Relaxed structures from a DFT study of perovskite KTaO3; (001) film at 0% biaxial strain

They can include metastable forms, forms that only their symmetry keeps from distorting, and reference structures, such as a clean host or a free molecule. Many lattices were held, and may come from another functional. Learned potentials proposed many of the starting structures, and made any amorphous part.

A crystal, started in the perovskite structure (KTaO3), relaxed in PBEsol while clamped as a (001) film:
{"group": "Pm-3m", "cell": {"a": 3.987}, "sites": [["K", "1b", 0.5, 0.5, 0.5], ["O", "3d", 0, 0, 0.5], ["Ta", "1a", 0, 0, 0]]}

A crystal, started in the perovskite structure (KTaO3), relaxed in r2SCAN+rVV10 while clamped as a (001) film:
{"group": "Pm-3m", "cell": {"a": 3.982}, "sites": [["K", "1b", 0.5, 0.5, 0.5], ["O", "3d", 0, 0, 0.5], ["Ta", "1a", 0, 0, 0]]}

A crystal, started in the perovskite structure (KTaO3), relaxed in LDA while clamped as a (001) film:
{"group": "Pm-3m", "cell": {"a": 3.957}, "sites": [["K", "1b", 0.5, 0.5, 0.5], ["O", "3d", 0, 0, 0.5], ["Ta", "1a", 0, 0, 0]]}
